Relaxed point defects in CaSc2O4 (Pnma)

Each is one defect in a periodic cell, named by the atoms that it adds and removes. Nearby atoms may have rearranged, and its site needn't be the most stable one. Unless it was free, the lattice is the bulk crystal's, which may come from another functional.

Sc in place of one O atom (Ca16O63Sc33, charge -1), loosely relaxed in r2SCAN:
112
Lattice="-9.4398 -6.2752 0 9.4398 -6.2752 0 0 -6.2752 11.0948" pbc="T T T"
O 1.094 -10.219 0.253
O -8.252 -7.086 0.281
O 1.184 -7.063 0.262
O 1.172 -3.928 0.289
Sc -3.192 -5.819 0.628
O 3.742 -10.005 0.744
O 3.954 -7.03 0.857
O -5.232 -6.708 0.932
O 3.942 -3.871 0.866
Sc -0.799 -10.216 1.174
Sc 5.412 -8.499 1.167
Sc -0.658 -7.146 1.25
Sc 8.65 -7.078 1.19
Sc -0.727 -3.93 1.232
Sc -4.053 -8.606 1.321
Sc 5.388 -5.447 1.251
Ca 2.082 -11.784 1.675
Ca 2.266 -8.608 1.726
Ca 2.331 -5.486 1.717
Ca -7.136 -8.637 1.76
O -2.764 -10.185 1.96
O 6.694 -7.04 1.959
O -2.734 -4.037 1.957
O -2.622 -7.171 2.086
Sc -4.736 -4.711 2.165
O -0.214 -11.783 2.401
O -0.133 -8.691 2.42
O -0.142 -5.519 2.421
O -0.202 -2.351 2.423
O 4.563 -8.803 3.115
O -4.998 -8.61 3.144
O 4.501 -5.506 3.148
O -7.501 -7.068 3.64
O 1.992 -7.091 3.637
O 1.968 -3.928 3.633
O 1.931 -10.231 3.668
Ca -2.419 -11.79 3.858
Ca -2.384 -8.663 3.901
Ca 7.016 -8.676 3.858
Ca -2.31 -5.561 3.941
Sc 0.642 -11.788 4.326
Sc 0.687 -8.65 4.345
Sc -8.78 -8.643 4.327
Sc 3.98 -7.11 4.345
Sc 0.714 -5.511 4.333
Sc -5.486 -10.214 4.373
Sc -5.521 -7.069 4.401
Sc 3.813 -10.211 4.572
O -0.785 -13.356 4.71
O -0.774 -10.217 4.719
O -0.733 -7.1 4.736
O -0.752 -3.945 4.721
O -3.572 -10.211 5.279
O 5.87 -10.212 5.321
O -3.564 -7.074 5.302
O 5.872 -7.088 5.278
O -5.911 -11.793 5.776
O -5.925 -8.643 5.83
O 3.503 -11.79 5.915
O 3.51 -8.583 5.868
O 0.745 -14.91 6.405
O 0.741 -11.781 6.406
O 0.759 -8.653 6.426
O 0.76 -5.506 6.415
Sc -3.999 -11.773 6.742
Sc -3.997 -8.617 6.721
Sc 5.459 -8.64 6.742
Sc -0.675 -13.349 6.771
Sc 5.465 -11.768 6.754
Sc -0.68 -10.217 6.78
Sc 8.753 -10.215 6.801
Sc -0.663 -7.079 6.817
Ca 2.383 -13.349 7.275
Ca -7.047 -10.204 7.253
Ca 2.359 -10.202 7.346
Ca 2.414 -7.056 7.279
O -1.989 -11.772 7.426
O -1.985 -14.92 7.463
O 7.462 -11.78 7.471
O -1.986 -8.64 7.452
O -4.586 -13.358 7.928
O -4.614 -10.175 7.869
O 4.92 -13.332 7.969
O 4.927 -10.189 7.987
O 0.182 -16.477 8.695
O 0.165 -13.332 8.713
O 0.176 -10.209 8.719
O 0.17 -7.081 8.725
O 2.728 -14.881 9.158
O -6.718 -11.754 9.197
O 2.727 -11.744 9.209
O 2.737 -8.612 9.218
Ca -2.234 -13.381 9.278
Ca -2.275 -10.141 9.313
Ca 7.097 -10.192 9.404
Ca -2.334 -7.041 9.385
Sc -5.385 -10.164 9.807
Sc 0.754 -14.92 9.91
Sc -5.385 -13.281 9.869
Sc 4.033 -13.305 9.852
Sc -8.708 -11.764 9.894
Sc 0.751 -11.771 9.936
O -3.911 -11.724 9.926
Sc 4.046 -10.154 9.884
Sc 0.752 -8.635 9.942
O -3.943 -8.622 10.209
O -3.952 -14.831 10.316
O 5.476 -11.736 10.268
O -1.165 -14.914 10.844
O 8.24 -11.787 10.84
O -1.215 -11.763 10.881
O -1.193 -8.64 10.867

Sc in place of one O atom (Ca16O63Sc33, charge +2, atomic moments summing to 0.9 μB), loosely relaxed in r2SCAN:
112
Lattice="-9.4398 -6.2752 0 9.4398 -6.2752 0 0 -6.2752 11.0948" pbc="T T T"
O 1.189 -10.175 0.274
O -8.199 -7.056 0.266
O 1.146 -7.049 0.3
O 1.191 -3.93 0.271
O 4.071 -10.21 0.794
O 3.98 -7.061 0.812
O 4.023 -3.935 0.766
O -5.284 -7 0.961
Sc -3.76 -5.285 0.975
Sc -3.942 -8.795 1.073
Sc -0.734 -10.204 1.188
Sc 5.406 -8.58 1.23
Sc -0.716 -7.055 1.246
Sc 8.707 -7.053 1.174
Sc 5.401 -5.532 1.227
Sc -0.707 -3.89 1.199
Ca 2.339 -11.727 1.656
Ca -7.115 -8.655 1.705
Ca 2.346 -8.625 1.689
Ca 2.341 -5.495 1.694
O -2.734 -10.229 1.905
O 6.702 -7.05 1.904
O -2.69 -3.83 1.923
O -2.723 -7.015 2.046
O -0.212 -11.763 2.386
O -0.211 -8.641 2.437
O -0.188 -5.469 2.435
O -0.172 -2.334 2.391
O -5.051 -8.803 3.01
Sc -4.532 -6.952 2.994
O 4.516 -8.632 3.119
O 4.514 -5.51 3.121
O 1.978 -10.208 3.609
O -7.53 -7.056 3.613
O 1.978 -7.065 3.616
O 1.956 -3.926 3.641
Ca -2.444 -11.782 3.837
Ca 7.013 -8.606 3.842
Ca -2.261 -8.697 3.897
Ca -2.217 -5.399 3.898
Sc 0.605 -11.746 4.264
Sc -8.814 -8.645 4.296
Sc 0.739 -8.629 4.318
Sc 0.741 -5.495 4.325
Sc -5.491 -10.24 4.375
Sc 3.964 -10.17 4.352
Sc 3.972 -7.067 4.354
O -0.784 -13.333 4.687
O -0.735 -10.2 4.711
O -0.736 -7.066 4.731
O -0.723 -3.903 4.728
O -3.771 -7.052 5.029
Sc -6.054 -6.984 4.977
O -3.546 -10.2 5.257
O 5.894 -10.2 5.252
O 5.892 -7.06 5.282
O -5.896 -11.794 5.794
O 3.545 -8.624 5.787
O -5.927 -8.78 5.898
O 3.505 -11.581 5.962
O 0.746 -14.876 6.402
O 0.745 -11.787 6.379
O 0.774 -8.634 6.399
O 0.777 -5.482 6.406
Sc -3.966 -11.77 6.732
Sc 5.491 -11.726 6.722
Sc -3.971 -8.648 6.697
Sc 5.475 -8.622 6.721
Sc -0.699 -13.331 6.754
Sc -0.656 -10.208 6.788
Sc 8.791 -10.184 6.807
Sc -0.617 -7.059 6.804
Ca 2.446 -7.057 7.248
Ca -7.046 -10.222 7.262
Ca 2.371 -10.151 7.271
O -1.969 -11.761 7.446
O -1.965 -8.611 7.395
O -1.959 -5.503 7.408
O -1.968 -14.902 7.451
Ca 2.24 -13.338 7.506
O -4.566 -13.343 7.922
O 4.893 -13.328 7.862
O -4.508 -10.176 7.917
O 4.972 -10.2 7.942
O 0.187 -16.46 8.723
O 0.175 -13.325 8.73
O 0.184 -10.202 8.717
O 0.214 -7.057 8.713
O 2.741 -14.89 9.226
O -6.67 -11.759 9.195
O 2.735 -11.771 9.223
O 2.775 -8.626 9.189
Ca -2.277 -10.16 9.339
Ca -2.271 -13.336 9.356
Ca 7.153 -10.21 9.366
Ca -2.257 -7.054 9.382
Sc -5.373 -13.319 9.842
Sc 4.121 -13.333 9.821
Sc -5.382 -10.171 9.8
Sc 4.053 -10.219 9.793
Sc -8.664 -11.763 9.91
Sc 0.78 -8.619 9.913
Sc 0.734 -14.905 9.95
Sc 0.735 -11.753 9.951
O -3.944 -11.766 10.084
O -3.949 -14.894 10.183
O 5.511 -11.783 10.221
O -3.926 -8.614 10.22
O 8.299 -11.765 10.828
O -1.134 -8.614 10.828
O -1.216 -14.893 10.885
O -1.26 -11.755 10.908

Sc in place of one O atom (Ca16O63Sc33, charge +4, atomic moments summing to 0.5 μB), loosely relaxed in r2SCAN:
112
Lattice="-9.4398 -6.2752 0 9.4398 -6.2752 0 0 -6.2752 11.0948" pbc="T T T"
O 1.198 -10.168 0.275
O -8.193 -7.059 0.265
O 1.124 -7.036 0.311
O 1.17 -3.942 0.282
O 3.986 -7.089 0.823
Sc -3.552 -5.348 0.762
O -5.273 -4.047 0.807
O 4.027 -3.909 0.791
O -5.214 -6.901 0.947
Sc -3.921 -8.833 1.063
Sc -0.734 -10.209 1.196
Sc 5.407 -8.641 1.245
Sc 8.705 -7.055 1.181
Sc 5.411 -5.571 1.231
Sc -0.706 -3.881 1.235
Sc -0.7 -7.063 1.265
Ca 2.29 -11.71 1.604
Ca -7.133 -8.656 1.7
Ca 2.345 -8.618 1.708
Ca 2.342 -5.492 1.685
O -2.734 -10.24 1.916
O 6.7 -7.077 1.922
O -2.708 -3.905 1.978
O -2.763 -6.98 2.054
O -0.162 -11.769 2.38
O -0.232 -8.638 2.449
O -0.14 -2.325 2.399
O -0.18 -5.472 2.457
Sc -4.552 -6.836 2.88
O -4.995 -8.668 3.066
O 4.491 -8.661 3.126
O 4.515 -5.489 3.12
O 1.982 -10.201 3.602
O 1.98 -7.065 3.616
O -7.41 -7.035 3.609
O 1.982 -3.905 3.634
Ca -2.42 -11.779 3.85
Ca -2.293 -8.69 3.905
Ca 7.013 -8.602 3.857
Ca -2.166 -5.389 3.939
Sc 0.644 -11.738 4.271
Sc -8.8 -8.637 4.306
Sc 0.711 -8.62 4.322
Sc 3.979 -7.05 4.332
Sc 0.777 -5.487 4.34
Sc -5.477 -10.242 4.365
Sc 3.91 -10.12 4.419
O -0.754 -13.328 4.674
O -0.734 -10.208 4.701
O -0.746 -7.062 4.742
O -0.7 -3.885 4.737
O -3.826 -6.936 4.911
Sc -5.939 -7.061 4.966
O 5.856 -10.208 5.238
O -3.564 -10.174 5.27
O 5.887 -7.06 5.279
O -5.901 -11.778 5.761
O 3.533 -8.641 5.774
O 3.458 -11.656 5.94
O -5.946 -8.744 5.922
O 0.756 -14.858 6.407
O 0.735 -11.783 6.388
O 0.766 -8.64 6.404
O 0.78 -5.484 6.416
Sc -0.7 -13.321 6.736
Sc -3.972 -11.783 6.73
Sc 5.486 -11.719 6.732
Sc 5.486 -8.627 6.724
Sc -0.658 -10.213 6.773
Sc 8.798 -10.178 6.816
Sc -3.967 -8.683 6.765
Sc -0.622 -7.056 6.813
Ca 2.432 -7.066 7.222
Ca -7.053 -10.225 7.277
Ca 2.349 -10.171 7.296
O -1.974 -14.903 7.441
O -1.98 -11.761 7.424
O -1.977 -8.611 7.398
O -1.971 -5.498 7.393
Ca 2.216 -13.328 7.533
O -4.603 -13.359 7.895
O 4.888 -13.328 7.853
O -4.547 -10.181 7.912
O 4.94 -10.204 7.932
O 0.182 -16.455 8.728
O 0.159 -13.316 8.745
O 0.161 -10.211 8.729
O 0.192 -7.064 8.722
O 2.734 -14.886 9.24
O -6.676 -11.767 9.195
O 2.713 -11.777 9.241
O 2.764 -8.636 9.194
Ca -2.25 -13.363 9.324
Ca -2.258 -10.147 9.305
Ca 7.154 -10.219 9.372
Ca -2.257 -7.055 9.403
Sc -5.39 -13.338 9.796
Sc 4.122 -13.345 9.833
Sc -5.402 -10.176 9.817
Sc 4.044 -10.227 9.8
Sc -8.677 -11.77 9.895
Sc 0.766 -8.622 9.922
Sc 0.724 -14.906 9.963
O -3.917 -11.768 9.967
Sc 0.736 -11.747 9.959
O -3.955 -14.897 10.181
O 5.498 -11.781 10.23
O -3.936 -8.636 10.225
O 8.296 -11.766 10.838
O -1.226 -14.895 10.905
O -1.146 -8.624 10.852
O -1.391 -11.75 10.979

Sc in place of one Ca atom (Ca31O128Sc65, charge +1), relaxed in r2SCAN:
224
Lattice="-9.4398 0 11.0948 -9.4398 0 -11.0948 -9.4398 -12.5503 0" pbc="T T T"
O -14.914 -7.062 -10.252
Sc -13.493 -5.484 -9.851
Sc -10.197 -0.782 -9.902
Ca -16.561 -8.619 -9.391
O -12.19 -3.921 -9.187
O -18.978 -11.766 -8.741
O -9.63 -2.352 -8.707
O -14.371 -8.627 -7.957
O -14.358 -5.49 -7.948
O -16.89 -10.255 -7.599
O -7.45 -0.725 -7.6
O -16.913 -7.067 -7.466
Ca -21.296 -11.767 -7.225
Ca -11.851 -5.489 -7.245
Ca -11.848 -2.354 -7.245
Sc -18.187 -11.765 -6.811
Sc -14.914 -10.201 -6.754
Sc -18.21 -8.624 -6.808
Sc -8.772 -2.356 -6.807
Sc -14.914 -7.056 -6.735
Sc -14.913 -3.921 -6.735
O -19.611 -10.206 -6.415
O -10.184 -3.907 -6.399
O -10.171 -0.774 -6.415
O -12.992 -10.198 -5.824
O -12.989 -7.061 -5.815
O -12.982 -3.924 -5.81
O -12.98 -0.785 -5.808
O -15.342 -11.766 -5.306
O -15.34 -8.639 -5.303
O -15.327 -5.493 -5.284
O -15.326 -2.355 -5.283
O -18.111 -11.766 -4.719
O -18.119 -8.634 -4.72
O -18.125 -5.492 -4.708
O -8.685 -5.49 -4.708
O -8.681 -2.347 -4.72
Sc -22.841 -11.766 -4.358
Sc -13.401 -11.765 -4.37
Sc -13.401 -8.632 -4.368
Sc -13.399 -5.491 -4.358
Sc -13.398 -2.353 -4.36
Sc -19.537 -10.2 -4.309
Sc -19.544 -7.063 -4.303
Sc -10.104 -7.059 -4.306
Sc -10.106 -3.92 -4.304
Sc -10.098 -0.781 -4.309
Ca -16.467 -7.064 -3.855
Ca -16.466 -3.925 -3.856
Ca -7.029 -3.918 -3.855
Ca -16.461 -10.199 -3.846
Ca -7.023 -0.782 -3.846
O -20.838 -11.765 -3.642
O -20.837 -8.632 -3.637
O -11.402 -8.628 -3.637
O -11.399 -5.492 -3.632
O -11.398 -2.349 -3.637
O -13.958 -10.2 -3.158
O -13.956 -7.064 -3.155
O -4.518 -0.781 -3.158
O -23.398 -10.197 -3.144
O -13.948 -3.917 -3.141
O -13.959 -0.784 -3.144
O -18.668 -10.199 -2.407
O -18.669 -7.062 -2.405
O -9.226 -7.071 -2.394
O -18.666 -3.912 -2.395
O -9.23 -3.921 -2.406
O -9.229 -0.782 -2.408
O -25.568 -11.766 -1.93
O -16.117 -11.765 -1.911
O -16.117 -8.628 -1.913
O -16.12 -5.488 -1.914
O -6.681 -5.495 -1.914
O -6.679 -2.353 -1.913
O -16.124 -2.344 -1.902
Ca -21.189 -10.2 -1.698
Ca -11.745 -10.199 -1.7
Ca -21.188 -7.062 -1.698
Ca -11.745 -7.062 -1.698
Ca -11.75 -3.92 -1.699
Ca -11.751 -0.781 -1.699
Ca -2.307 -0.782 -1.7
Sc -14.821 -7.06 -1.251
Sc -5.384 -3.923 -1.251
Sc -18.12 -11.766 -1.19
Sc -24.272 -10.208 -1.247
Sc -14.818 -10.197 -1.247
Sc -18.119 -8.633 -1.191
Sc -8.672 -8.607 -1.195
Sc -18.118 -5.501 -1.19
Sc -8.678 -5.482 -1.191
Sc -14.828 -3.921 -1.244
Sc -18.114 -2.375 -1.197
Sc -8.681 -2.349 -1.193
Sc -14.833 -0.772 -1.248
Sc -5.379 -0.783 -1.248
O -22.853 -11.766 -0.833
O -13.396 -11.766 -0.842
O -22.868 -8.661 -0.814
O -13.389 -8.627 -0.841
O -13.402 -5.486 -0.843
O -3.951 -2.355 -0.842
O -13.431 -2.32 -0.814
O -20.052 -11.766 -0.269
O -10.602 -11.766 -0.265
O -10.577 -8.651 -0.259
O -20.051 -8.627 -0.27
O -20.046 -5.487 -0.268
O -10.607 -5.495 -0.269
O -10.614 -2.355 -0.272
O -20.018 -2.33 -0.259
O -8.203 -10.305 0.343
O -17.711 -10.197 0.264
O -17.709 -7.057 0.261
O -8.263 -7.067 0.259
O -17.704 -3.915 0.258
O -8.27 -3.924 0.26
O -8.272 -0.785 0.263
O -17.643 -0.676 0.343
O -14.907 -10.197 0.843
O -14.91 -7.061 0.84
O -14.915 -3.919 0.842
O -5.471 -3.92 0.839
O -5.468 -0.785 0.842
O -24.459 -10.294 0.881
O -15.021 -0.686 0.881
Sc -13.491 -11.767 1.249
Sc -19.639 -10.198 1.184
Sc -10.197 -10.2 1.193
Sc -13.491 -8.628 1.248
Sc -19.634 -7.062 1.184
Sc -10.191 -7.056 1.186
Sc -13.493 -5.497 1.243
Sc -19.632 -3.924 1.186
Sc -10.196 -3.919 1.182
Sc -4.052 -2.353 1.247
Sc -10.201 -0.785 1.182
Sc -22.94 -11.767 1.255
Sc -22.931 -8.618 1.262
Sc -13.493 -2.364 1.261
Sc -26.061 -11.766 1.603
Ca -16.569 -11.767 1.694
Ca -16.568 -8.63 1.693
Ca -16.567 -5.493 1.694
Ca -7.128 -5.488 1.694
Ca -16.563 -2.362 1.704
Ca -7.131 -2.352 1.692
O -21.65 -10.194 1.905
O -12.177 -10.205 1.922
O -21.643 -7.071 1.903
O -12.189 -7.061 1.908
O -12.204 -3.911 1.903
O -12.212 -0.789 1.905
O -2.738 -0.777 1.922
O -19.097 -11.767 2.4
O -19.089 -8.629 2.398
O -9.63 -8.629 2.388
O -19.082 -5.49 2.395
O -9.643 -5.49 2.395
O -9.649 -2.353 2.397
O -23.793 -11.766 3.148
O -14.354 -8.628 3.15
O -14.358 -5.49 3.147
O -14.372 -2.354 3.138
O -14.354 -11.767 3.153
O -4.915 -2.353 3.15
O -16.914 -10.198 3.632
O -16.912 -7.057 3.631
O -16.913 -3.914 3.629
O -7.473 -3.925 3.631
O -7.475 -0.785 3.633
Ca -21.287 -11.767 3.849
Ca -11.847 -8.628 3.85
Ca -11.851 -5.491 3.849
Ca -21.281 -8.629 3.854
Ca -11.843 -2.353 3.855
Sc -18.214 -11.767 4.299
Sc -18.208 -8.625 4.297
Sc -18.21 -5.49 4.298
Sc -8.77 -5.49 4.298
Sc -8.77 -2.356 4.299
Sc -14.914 -0.78 4.34
Sc -14.913 -10.197 4.359
Sc -14.912 -7.059 4.359
Sc -14.915 -3.924 4.36
Sc -5.474 -0.786 4.359
O -19.633 -10.196 4.709
O -19.634 -7.055 4.705
O -10.183 -7.073 4.695
O -10.196 -3.927 4.705
O -10.195 -0.786 4.709
O -12.979 -10.198 5.286
O -12.982 -7.058 5.284
O -12.99 -3.92 5.281
O -12.993 -0.783 5.271
O -15.325 -11.766 5.81
O -15.324 -8.627 5.811
O -15.328 -5.489 5.811
O -15.342 -2.342 5.792
O -18.123 -11.766 6.395
O -18.122 -8.628 6.389
O -8.684 -2.354 6.39
Sc -13.396 -8.629 6.733
Sc -13.399 -5.492 6.737
Sc -13.404 -2.349 6.728
Sc -19.542 -10.195 6.792
Sc -10.106 -3.925 6.789
Sc -10.103 -0.786 6.793
Ca -16.462 -10.197 7.236
Ca -16.464 -7.057 7.238
Ca -7.023 -0.784 7.237
O -20.839 -11.765 7.46
O -11.399 -5.49 7.463
O -11.403 -2.352 7.458
O -13.957 -3.918 7.94
O -13.947 -7.066 7.954
O -18.67 -10.188 8.713
O -9.23 -0.793 8.713
O -16.123 -8.637 9.193
Ca -11.747 -3.92 9.396
Sc -18.129 -11.766 9.884
Sc -14.826 -7.062 9.851
O -13.402 -5.496 10.252

One Ca vacancy (Ca31O128Sc64, charge -2), relaxed in r2SCAN:
223
Lattice="-9.4398 0 11.0948 -9.4398 0 -11.0948 -9.4398 -12.5503 0" pbc="T T T"
O -14.904 -7.067 -10.255
Sc -10.187 -0.769 -9.904
Sc -13.497 -5.497 -9.846
Ca -16.575 -8.885 -9.379
O -12.198 -3.922 -9.178
O -9.65 -2.339 -8.688
O -19.253 -11.766 -8.635
O -14.343 -8.643 -7.932
O -14.366 -5.498 -7.941
O -16.92 -7.051 -7.434
O -16.916 -10.134 -7.308
O -7.476 -0.848 -7.307
Ca -21.258 -11.767 -7.248
Ca -11.853 -5.492 -7.246
Ca -11.85 -2.349 -7.249
Sc -18.149 -11.766 -6.906
Sc -18.224 -8.62 -6.777
Sc -8.785 -2.361 -6.776
Sc -14.911 -10.21 -6.723
Sc -14.922 -7.076 -6.737
Sc -14.924 -3.928 -6.735
O -19.648 -10.174 -6.381
O -10.214 -3.941 -6.379
O -10.209 -0.807 -6.381
O -12.969 -10.185 -5.779
O -12.985 -7.056 -5.808
O -12.997 -3.92 -5.815
O -12.999 -0.786 -5.818
O -15.311 -11.766 -5.253
O -15.309 -8.618 -5.259
O -15.332 -5.491 -5.28
O -15.336 -2.352 -5.284
O -18.123 -11.766 -4.739
O -18.123 -8.614 -4.689
O -18.123 -5.488 -4.703
O -8.683 -5.494 -4.704
O -8.685 -2.368 -4.689
Sc -22.843 -11.766 -4.367
Sc -13.39 -11.766 -4.351
Sc -13.394 -8.63 -4.351
Sc -13.405 -5.491 -4.363
Sc -13.404 -2.351 -4.36
Sc -19.536 -10.207 -4.322
Sc -19.545 -7.062 -4.295
Sc -10.107 -7.062 -4.298
Sc -10.107 -3.921 -4.295
Sc -10.096 -0.774 -4.321
Ca -16.473 -10.199 -3.872
Ca -7.035 -0.782 -3.872
Ca -16.465 -7.058 -3.85
Ca -16.47 -3.918 -3.847
Ca -7.027 -3.924 -3.849
O -20.841 -11.765 -3.642
O -20.843 -8.628 -3.636
O -11.396 -8.625 -3.618
O -11.407 -5.489 -3.633
O -11.405 -2.353 -3.636
O -23.389 -10.198 -3.156
O -13.961 -3.925 -3.156
O -13.949 -0.783 -3.155
O -13.943 -10.196 -3.136
O -13.949 -7.053 -3.141
O -4.504 -0.786 -3.136
O -18.668 -10.196 -2.404
O -18.679 -7.054 -2.39
O -9.243 -7.049 -2.406
O -18.683 -3.934 -2.406
O -9.24 -3.929 -2.39
O -9.229 -0.785 -2.404
O -25.55 -11.765 -1.936
O -16.12 -11.766 -1.92
O -16.124 -8.624 -1.915
O -16.124 -5.49 -1.916
O -6.684 -5.493 -1.916
O -16.121 -2.354 -1.931
O -6.686 -2.358 -1.915
Ca -21.192 -10.201 -1.7
Ca -11.735 -10.203 -1.684
Ca -21.187 -7.059 -1.697
Ca -11.752 -7.059 -1.693
Ca -11.749 -3.923 -1.697
Ca -11.754 -0.78 -1.7
Ca -2.296 -0.78 -1.684
Sc -18.122 -11.766 -1.192
Sc -24.26 -10.204 -1.243
Sc -14.827 -10.195 -1.248
Sc -18.123 -8.629 -1.187
Sc -8.691 -8.641 -1.195
Sc -14.828 -7.053 -1.243
Sc -18.121 -5.481 -1.179
Sc -8.681 -5.502 -1.179
Sc -14.829 -3.911 -1.242
Sc -5.39 -3.93 -1.243
Sc -8.686 -2.353 -1.188
Sc -18.132 -2.341 -1.195
Sc -14.82 -0.775 -1.243
Sc -5.388 -0.785 -1.249
O -22.823 -8.61 -0.871
O -13.385 -2.372 -0.871
O -22.851 -11.766 -0.841
O -13.406 -11.766 -0.837
O -13.414 -8.625 -0.84
O -13.404 -5.49 -0.841
O -3.975 -2.357 -0.841
O -20.036 -11.766 -0.283
O -10.611 -11.766 -0.253
O -20.05 -8.625 -0.265
O -10.636 -8.613 -0.27
O -20.05 -5.49 -0.261
O -10.611 -5.492 -0.261
O -20.077 -2.368 -0.27
O -10.612 -2.357 -0.265
O -8.334 -10.139 0.207
O -17.774 -0.843 0.207
O -17.71 -10.194 0.261
O -17.706 -7.052 0.267
O -8.272 -7.072 0.26
O -17.712 -3.91 0.259
O -8.267 -3.93 0.267
O -8.271 -0.789 0.261
O -14.924 -10.194 0.84
O -24.296 -10.13 0.805
O -14.92 -7.048 0.844
O -14.905 -3.914 0.839
O -5.481 -3.934 0.844
O -14.857 -0.85 0.805
O -5.485 -0.788 0.84
Sc -13.493 -11.767 1.25
Sc -19.658 -10.201 1.183
Sc -10.186 -10.213 1.191
Sc -22.917 -8.63 1.231
Sc -13.493 -8.626 1.246
Sc -19.632 -7.051 1.191
Sc -10.187 -7.078 1.186
Sc -13.497 -5.484 1.249
Sc -19.626 -3.902 1.186
Sc -10.194 -3.93 1.19
Sc -13.479 -2.351 1.23
Sc -4.055 -2.356 1.245
Sc -10.22 -0.781 1.182
Sc -23.117 -11.765 1.292
Ca -16.577 -11.767 1.693
Ca -16.574 -8.61 1.698
Ca -7.132 -5.569 1.702
Ca -16.572 -5.413 1.7
Ca -7.136 -2.372 1.697
Ca -16.574 -2.096 1.716
O -21.635 -10.195 1.903
O -12.217 -10.185 1.901
O -12.198 -7.059 1.918
O -21.624 -7.046 1.922
O -12.186 -3.935 1.922
O -12.197 -0.786 1.903
O -2.778 -0.797 1.902
O -19.084 -11.767 2.39
O -19.083 -8.629 2.394
O -9.65 -8.642 2.407
O -19.081 -5.482 2.398
O -9.641 -5.499 2.398
O -9.644 -2.352 2.393
O -14.377 -11.767 3.145
O -14.375 -8.624 3.147
O -4.936 -2.358 3.147
O -14.366 -5.482 3.154
O -14.345 -2.338 3.163
O -23.662 -11.766 3.258
O -16.92 -10.198 3.631
O -16.921 -7.06 3.637
O -7.482 -3.922 3.637
O -7.481 -0.785 3.632
O -16.92 -3.93 3.661
Ca -21.307 -11.766 3.824
Ca -21.3 -8.637 3.848
Ca -11.848 -8.634 3.845
Ca -11.853 -5.489 3.849
Ca -11.863 -2.344 3.848
Sc -18.225 -11.767 4.297
Sc -18.22 -8.632 4.3
Sc -18.216 -5.49 4.302
Sc -8.777 -5.49 4.303
Sc -8.783 -2.35 4.301
Sc -14.92 -10.197 4.357
Sc -14.922 -7.054 4.358
Sc -14.924 -3.905 4.359
Sc -14.911 -0.772 4.374
Sc -5.482 -0.785 4.358
O -19.634 -10.197 4.703
O -19.638 -7.065 4.704
O -10.213 -7.041 4.716
O -10.2 -3.917 4.705
O -10.196 -0.785 4.704
O -12.998 -10.197 5.276
O -12.996 -7.062 5.278
O -12.986 -3.925 5.287
O -12.969 -0.797 5.317
O -15.333 -11.766 5.81
O -15.334 -8.63 5.809
O -15.332 -5.492 5.814
O -15.311 -2.364 5.837
O -18.122 -11.766 6.377
O -18.123 -8.628 6.389
O -8.685 -2.354 6.39
Sc -13.402 -8.631 6.733
Sc -13.405 -5.491 6.732
Sc -13.396 -2.353 6.745
Sc -19.542 -10.202 6.806
Sc -10.109 -3.922 6.798
Sc -10.103 -0.78 6.807
Ca -16.469 -7.064 7.247
Ca -16.475 -10.203 7.256
Ca -7.037 -0.779 7.257
O -20.839 -11.766 7.474
O -11.407 -5.493 7.462
O -11.397 -2.356 7.478
O -13.96 -7.058 7.938
O -13.95 -3.931 7.954
O -18.668 -10.218 8.688
O -9.229 -0.764 8.689
O -16.12 -8.627 9.164
Ca -11.753 -3.923 9.403
Sc -14.827 -7.07 9.852
Sc -18.057 -11.766 10.003
O -13.403 -5.491 10.254
